Relaxed surfaces of PtMn4B4 (Immm)

Miller indices refer to the conventional cell with roughly a = 3.0 Å, b = 18.4 Å, c = 3.1 Å. A slab's termination, or an adsorbate's site, needn't be the most stable one. Unless it was free, the lattice is the bulk crystal's, which may come from another functional.

A (010) slab with Pt beyond the crystal's formula (8 B, 8 Mn and 3 Pt atoms), relaxed in r2SCAN:
19
Lattice="2.9835 0 0 0 3.0784 0 0 0 32.886" pbc="T T F"
Pt 0 0 7.253
Mn 1.492 1.539 8.733
B 0 0 9.431
B 1.492 0 10.407
Mn 0 1.539 10.977
Mn 1.492 0 12.589
B 0 1.539 13.166
B 1.492 1.539 14.167
Mn 0 0 14.823
Pt 1.492 1.539 16.441
Mn 0 0 18.059
B 1.492 1.539 18.715
B 0 1.539 19.716
Mn 1.492 0 20.292
Mn 0 1.539 21.904
B 1.492 0 22.475
B 0 0 23.451
Mn 1.492 1.539 24.148
Pt 0 0 25.628

A (010) slab (16 B, 16 Mn and 4 Pt atoms), relaxed in r2SCAN:
36
Lattice="2.9835 0 0 0 6.1567 0 0 0 32.886" pbc="T T F"
Pt 1.492 4.618 7.279
Mn 0 0.084 8.719
Mn 0 2.994 8.719
B 1.492 1.539 9.439
B 1.492 4.618 9.414
B 0 1.539 10.417
B 0 4.618 10.384
Mn 1.492 0.002 10.978
Mn 1.492 3.076 10.978
Mn 0 1.539 12.601
Mn 0 4.618 12.584
B 1.492 3.079 13.168
B 1.492 6.156 13.168
B 0 3.08 14.169
B 0 6.155 14.169
Mn 1.492 1.539 14.826
Mn 1.492 4.618 14.824
Pt 0 0 16.443
Pt 0 3.078 16.443
Mn 1.492 1.539 18.062
Mn 1.492 4.618 18.061
B 0 0.002 18.718
B 0 3.077 18.718
B 1.492 0.001 19.718
B 1.492 3.077 19.718
Mn 0 1.539 20.302
Mn 0 4.618 20.285
Mn 1.492 3.08 21.908
Mn 1.492 6.155 21.908
B 0 1.539 22.503
B 0 4.618 22.469
B 1.492 4.618 23.448
B 1.492 1.539 23.472
Mn 0 3.163 24.167
Mn 0 6.072 24.167
Pt 1.492 1.539 25.606

A (010) slab with B4Mn4 beyond the crystal's formula (12 B, 12 Mn and 2 Pt atoms, net moment 11.9 μB), relaxed in r2SCAN:
26
Lattice="2.9835 0 0 0 3.0784 0 0 0 38.9517" pbc="T T F"
Mn 0 0 7.128
B 1.492 1.539 7.769
B 0 1.539 8.774
Mn 1.492 0 9.366
Mn 0 1.539 10.975
B 1.492 0 11.55
B 0 0 12.548
Mn 1.492 1.539 13.203
Pt 0 0 14.824
Mn 1.492 1.539 16.444
B 0 0 17.096
B 1.492 0 18.096
Mn 0 1.539 18.672
Mn 1.492 0 20.279
B 0 1.539 20.856
B 1.492 1.539 21.856
Mn 0 0 22.508
Pt 1.492 1.539 24.128
Mn 0 0 25.749
B 1.492 1.539 26.403
B 0 1.539 27.401
Mn 1.492 0 27.977
Mn 0 1.539 29.586
B 1.492 0 30.177
B 0 0 31.183
Mn 1.492 1.539 31.824
